Relaxed structures: F-43m TaRuSb(110) on I-42d CdGeAs2(101)

3 cells of TaRuSb(110) on 2 of CdGeAs2(101), with [001] along [010]; the film is strained by −2.2% and −2.9% in the plane and +2.6% along its normal. The learned potential PET-MAD placed the film on the substrate, for up to three pairs of terminations. DFT then relaxed up to 6 Å on each side of the interface, with the rest of the substrate held and the rest of the film rigid, and the same atoms of each slab alone.

The interface (40 As, 20 Cd, 20 Ge, 33 Ru, 33 Sb and 33 Ta atoms), relaxed in r2SCAN+rVV10:
179
Lattice="5.96 0 0 0 12.7451 0 0 0 64" pbc="T T F"
As 0.977 7.256 7.028
Cd 2.906 5.736 7.508
Cd 2.511 8.999 8.3
As 1.268 11.304 8.555
As 4.722 4.447 8.713
Ge 0.043 6.516 9.149
As 1.612 2.264 9.519
Ge 2.651 0.144 9.707
As 4.61 8.47 9.822
Ge 5.907 10.433 10.436
Ge 3.029 4.044 10.474
As 1.523 5.924 11.022
As 4.539 12.382 11.05
Cd 0.113 1.718 11.695
Cd 2.962 7.969 11.815
As 1.303 9.923 12.428
As 4.316 3.532 12.467
Cd 0 5.48 13.102
Cd 2.98 11.852 13.102
As 1.49 1.129 13.912
As 4.47 7.501 13.912
Ge 2.98 2.99 14.419
Ge 0 9.363 14.419
As 1.661 4.932 15.078
As 4.641 11.304 15.078
Ge 0 0.501 15.736
Ge 2.98 6.873 15.736
As 4.47 2.362 16.244
As 1.49 8.735 16.244
Cd 0 4.384 17.053
Cd 2.98 10.756 17.053
As 4.299 6.325 17.712
As 1.319 12.698 17.712
Cd 2.98 1.894 18.37
Cd 0 8.267 18.37
As 1.49 3.916 19.18
As 4.47 10.288 19.18
Ge 2.98 5.777 19.688
Ge 0 12.15 19.688
As 4.641 1.346 20.346
As 1.661 7.719 20.346
Ge 0 3.288 21.005
Ge 2.98 9.66 21.005
As 4.47 5.149 21.512
As 1.49 11.522 21.512
Cd 2.98 0.798 22.322
Cd 0 7.171 22.322
As 1.319 2.74 22.98
As 4.299 9.112 22.98
Cd 2.98 4.681 23.639
Cd 0 11.054 23.639
As 4.47 0.33 24.448
As 1.49 6.703 24.448
Ge 0 2.192 24.956
Ge 2.98 8.564 24.956
As 4.641 4.133 25.614
As 1.661 10.506 25.614
Ge 0 6.075 26.273
Ge 2.98 12.448 26.273
As 1.49 1.564 26.78
As 4.47 7.937 26.78
Cd 2.98 3.585 27.59
Cd 0 9.958 27.59
As 1.375 5.581 28.229
As 4.313 11.847 28.203
Cd 5.638 1.276 28.691
Cd 3.053 7.52 29.017
As 4.425 3.314 29.767
As 1.424 9.438 29.791
Ge 2.967 11.274 30.148
As 1.716 0.595 30.245
Ge 0.066 5.146 30.225
As 4.76 7.066 31.068
Ge 2.844 2.383 31.41
Ge 0.209 8.941 31.921
As 4.379 10.56 32.058
Cd 0.225 12.602 32.124
As 1.493 4.502 32.182
Cd 3.974 5.148 32.796
As 4.02 1.146 33.252
Ru 0.279 5.076 34.463
Sb 1.972 7.226 34.479
Ru 0.235 9.3 34.475
Ta 4.642 11.487 34.506
Ta 4.83 7.241 34.602
Sb 1.785 11.491 34.574
Sb 1.856 2.888 34.703
Ru 0.169 0.868 34.76
Ta 4.75 3.011 34.794
Ta 1.781 9.321 36.737
Ta 1.733 0.837 36.848
Ta 1.81 5.14 36.771
Sb 4.854 5.146 36.818
Ru 3.332 7.242 36.808
Sb 4.827 9.392 36.767
Ru 3.226 11.445 36.826
Sb 4.734 0.824 36.935
Ru 3.294 3.027 36.911
Ru 0.316 5.126 39.034
Sb 1.855 7.243 39.022
Ta 4.789 7.24 39.036
Ru 0.294 9.346 39.017
Ta 4.755 11.454 39.041
Ru 0.295 0.843 39.068
Sb 1.814 2.982 39.069
Ta 4.778 2.995 39.075
Sb 1.82 11.46 39.055
Ta 1.796 0.856 41.267
Sb 4.815 0.856 41.264
Ru 3.282 2.98 41.265
Ta 1.796 5.105 41.267
Sb 4.815 5.104 41.264
Ru 3.282 7.228 41.265
Ta 1.796 9.353 41.267
Sb 4.815 9.352 41.264
Ru 3.282 11.477 41.265
Ru 0.302 0.856 43.492
Sb 1.835 2.98 43.491
Ta 4.776 2.981 43.494
Ru 0.302 5.104 43.492
Sb 1.835 7.228 43.491
Ta 4.776 7.229 43.494
Ru 0.302 9.352 43.492
Sb 1.835 11.477 43.491
Ta 4.776 11.477 43.494
Ta 1.796 0.856 45.721
Sb 4.815 0.856 45.718
Ru 3.282 2.98 45.718
Ta 1.796 5.105 45.721
Sb 4.815 5.104 45.718
Ru 3.282 7.228 45.718
Ta 1.796 9.353 45.721
Sb 4.815 9.352 45.718
Ru 3.282 11.477 45.718
Ru 0.302 0.856 47.945
Sb 1.835 2.98 47.944
Ta 4.776 2.981 47.947
Ru 0.302 5.104 47.945
Sb 1.835 7.228 47.944
Ta 4.776 7.229 47.947
Ru 0.302 9.352 47.945
Sb 1.835 11.477 47.944
Ta 4.776 11.477 47.947
Ta 1.796 0.856 50.174
Sb 4.815 0.856 50.171
Ru 3.282 2.98 50.172
Ta 1.796 5.105 50.174
Sb 4.815 5.104 50.171
Ru 3.282 7.228 50.172
Ta 1.796 9.353 50.174
Sb 4.815 9.352 50.171
Ru 3.282 11.477 50.172
Ru 0.302 0.856 52.371
Sb 1.836 2.981 52.407
Ta 4.78 2.98 52.365
Ru 0.302 5.104 52.371
Sb 1.836 7.229 52.407
Ta 4.78 7.228 52.365
Ru 0.302 9.353 52.371
Sb 1.836 11.477 52.407
Ta 4.78 11.477 52.365
Sb 4.804 0.858 54.55
Sb 4.804 5.106 54.55
Sb 4.804 9.354 54.55
Ru 3.316 2.981 54.598
Ru 3.316 7.23 54.598
Ru 3.316 11.478 54.598
Ta 1.794 0.858 54.67
Ta 1.794 5.106 54.67
Ta 1.794 9.354 54.67
Ru 0.289 0.859 56.7
Ta 4.79 2.98 56.691
Ru 0.289 5.108 56.7
Ta 4.79 7.228 56.691
Ru 0.289 9.356 56.7
Ta 4.79 11.477 56.691
Sb 1.94 2.981 57.027
Sb 1.94 7.229 57.027
Sb 1.94 11.477 57.027

The strained slab of F-43m TaRuSb(110) alone (33 Ru, 33 Sb and 33 Ta atoms), relaxed in r2SCAN+rVV10:
99
Lattice="5.96 0 0 0 12.7451 0 0 0 35.84" pbc="T T F"
Sb 2 2.946 6.533
Sb 2 7.194 6.533
Sb 2 11.443 6.533
Ru 0.3 0.822 6.931
Ru 0.3 5.071 6.931
Ru 0.3 9.319 6.931
Ta 4.807 2.946 6.971
Ta 4.807 7.195 6.971
Ta 4.807 11.443 6.971
Ta 1.735 0.822 8.966
Ru 3.278 2.946 9.011
Ta 1.735 5.071 8.966
Ru 3.278 7.195 9.011
Ta 1.735 9.319 8.966
Ru 3.278 11.443 9.011
Sb 4.764 0.822 9.068
Sb 4.764 5.071 9.068
Sb 4.764 9.319 9.068
Ru 0.274 0.822 11.249
Sb 1.807 2.947 11.231
Ru 0.274 5.071 11.249
Sb 1.807 7.195 11.231
Ru 0.274 9.319 11.249
Sb 1.807 11.443 11.231
Ta 4.743 2.946 11.254
Ta 4.743 7.195 11.253
Ta 4.743 11.443 11.254
Ta 1.77 0.823 13.465
Sb 4.789 0.822 13.462
Ru 3.256 2.946 13.463
Ta 1.77 5.071 13.465
Sb 4.789 5.07 13.462
Ru 3.256 7.195 13.463
Ta 1.77 9.319 13.465
Sb 4.789 9.319 13.462
Ru 3.256 11.443 13.463
Ru 0.276 0.822 15.69
Sb 1.809 2.946 15.689
Ta 4.75 2.947 15.692
Ru 0.276 5.071 15.69
Sb 1.809 7.195 15.689
Ta 4.75 7.195 15.692
Ru 0.276 9.319 15.69
Sb 1.809 11.443 15.689
Ta 4.75 11.444 15.692
Ta 1.77 0.823 17.919
Sb 4.789 0.822 17.916
Ru 3.256 2.946 17.916
Ta 1.77 5.071 17.919
Sb 4.789 5.07 17.916
Ru 3.256 7.195 17.916
Ta 1.77 9.319 17.919
Sb 4.789 9.319 17.916
Ru 3.256 11.443 17.916
Ru 0.276 0.822 20.143
Sb 1.809 2.946 20.142
Ta 4.75 2.947 20.145
Ru 0.276 5.071 20.143
Sb 1.809 7.195 20.142
Ta 4.75 7.195 20.145
Ru 0.276 9.319 20.143
Sb 1.809 11.443 20.142
Ta 4.75 11.444 20.145
Ta 1.77 0.823 22.372
Sb 4.789 0.822 22.369
Ru 3.256 2.946 22.37
Ta 1.77 5.071 22.372
Sb 4.789 5.07 22.369
Ru 3.256 7.195 22.37
Ta 1.77 9.319 22.372
Sb 4.789 9.319 22.369
Ru 3.256 11.443 22.37
Ru 0.275 0.822 24.569
Sb 1.809 2.947 24.605
Ta 4.753 2.946 24.562
Ru 0.275 5.071 24.569
Sb 1.809 7.196 24.605
Ta 4.753 7.195 24.562
Ru 0.275 9.319 24.569
Sb 1.809 11.444 24.605
Ta 4.753 11.443 24.562
Sb 4.777 0.824 26.747
Sb 4.777 5.072 26.747
Sb 4.777 9.321 26.747
Ru 3.289 2.948 26.795
Ru 3.289 7.196 26.795
Ru 3.289 11.445 26.795
Ta 1.768 0.824 26.868
Ta 1.768 5.072 26.868
Ta 1.768 9.321 26.868
Ru 0.263 0.826 28.898
Ta 4.764 2.946 28.888
Ru 0.263 5.074 28.898
Ta 4.764 7.195 28.888
Ru 0.263 9.322 28.898
Ta 4.764 11.443 28.888
Sb 1.914 2.947 29.225
Sb 1.914 7.196 29.225
Sb 1.914 11.444 29.225
